Relaxed surfaces of Ca8O9 (Immm)

Miller indices refer to the conventional cell with roughly a = 7.0 Å, b = 6.9 Å, c = 9.6 Å. A slab's termination, or an adsorbate's site, needn't be the most stable one. Unless it was free, the lattice is the bulk crystal's, which may come from another functional.

A (110) slab (24 Ca and 27 O atoms), relaxed in r2SCAN+rVV10 with the first 17 atoms held:
51
Lattice="6.8432 0 0 -0.3028 6.8365 0 0 0 28.0651" pbc="T T F"
Ca 3.264 3.424 12.455
Ca 3.454 0.02 12.624
O 1.642 1.703 12.624
O 5.064 1.703 12.624
Ca 6.673 3.385 12.624
O 1.491 5.121 12.624
O 4.912 5.121 12.624
Ca -0.283 6.818 12.794
O 3.654 3.051 14.583
Ca 5.193 1.579 15.114
Ca 1.728 1.779 15.097
O -0.138 3.405 15.097
Ca 4.839 5.031 15.097
Ca 1.375 5.232 15.079
O -0.289 6.823 15.097
O 3.133 6.823 15.097
O 2.914 3.759 15.61
Ca 6.812 0.03 7.446
Ca 3.266 3.422 7.731
O 1.543 5.07 7.735
O 1.625 1.72 7.766
O 5.081 1.686 7.8
Ca -0.137 3.444 7.829
O 4.894 5.137 7.766
Ca 3.094 6.821 7.829
O 0.067 6.483 9.556
Ca 1.566 1.629 10.146
O 3.274 3.415 10.108
Ca 4.983 5.2 10.146
Ca 4.942 1.819 10.156
O -0.149 3.424 10.173
Ca 1.608 5.009 10.178
O 3.113 6.833 10.173
O 6.512 0.317 10.641
Ca -0.278 6.812 17.436
O 5.078 1.689 17.539
Ca -0.108 3.403 17.533
Ca 3.136 6.794 17.533
O 1.666 1.676 17.566
O 1.466 5.144 17.595
O 4.939 5.098 17.566
Ca 3.332 3.359 17.743
O -0.272 6.807 19.622
O -0.13 3.401 19.878
Ca 1.515 5.097 19.948
O 3.137 6.815 19.878
Ca 1.65 1.681 19.988
Ca 5.1 1.668 19.994
O 3.287 3.402 20.003
Ca 4.934 5.114 19.988
O 6.733 0.105 21.086

A (001) slab (24 Ca and 27 O atoms), relaxed in r2SCAN+rVV10:
51
Lattice="6.9795 0 0 0 7.0063 0 0 0 29.2118" pbc="T T F"
Ca 6.296 0 7.046
O 4.892 1.445 7.564
O 4.892 5.561 7.564
Ca 3.349 0 7.74
O 1.066 0 8.513
O 0.12 0 9.684
Ca 5.174 1.916 9.702
Ca 5.174 5.09 9.702
O 3.517 0 9.956
Ca 1.779 1.861 9.97
O 0.071 3.503 9.979
Ca 1.779 5.145 9.97
O 3.432 3.503 10.072
Ca 0.008 0 12.178
Ca 3.557 0 12.207
O 1.726 1.694 12.235
O 5.297 1.698 12.218
O 1.726 5.312 12.235
O 5.297 5.308 12.218
Ca 3.537 3.503 12.324
Ca 6.957 3.503 12.274
O 0.027 0 14.606
O 3.526 0 14.606
Ca 1.666 1.623 14.606
Ca 5.367 1.617 14.606
O 0.026 3.503 14.606
O 2.803 3.503 14.606
O 4.255 3.503 14.606
Ca 1.666 5.384 14.606
Ca 5.367 5.389 14.606
Ca 3.537 3.503 16.887
Ca 6.957 3.503 16.938
Ca 0.008 0 17.034
Ca 3.557 0 17.005
O 1.726 1.694 16.977
O 5.297 1.698 16.994
O 1.726 5.312 16.977
O 5.297 5.308 16.994
O 3.432 3.503 19.139
Ca 1.779 1.861 19.242
O 0.071 3.503 19.233
Ca 1.779 5.145 19.242
O 3.517 0 19.256
O 0.12 0 19.528
Ca 5.174 1.916 19.51
Ca 5.174 5.09 19.51
O 1.066 0 20.698
Ca 3.349 0 21.472
O 4.892 1.445 21.647
O 4.892 5.561 21.647
Ca 6.296 0 22.165
